Relaxed structures: bilayer Li2WSe4

The layers stand free in vacuum.

One layer alone (2 Li, 4 Se and 1 W atoms), relaxed in r2SCAN+rVV10:
7
Lattice="6.1695 0 0 0 6.1695 0 0 0 22.68" pbc="T T F"
Se 1.741 1.741 12.518
Se 4.428 4.428 12.518
Li 3.085 0 13.852
Li 0 3.085 13.852
W 3.085 3.085 13.857
Se 4.429 1.74 15.192
Se 1.74 4.429 15.192
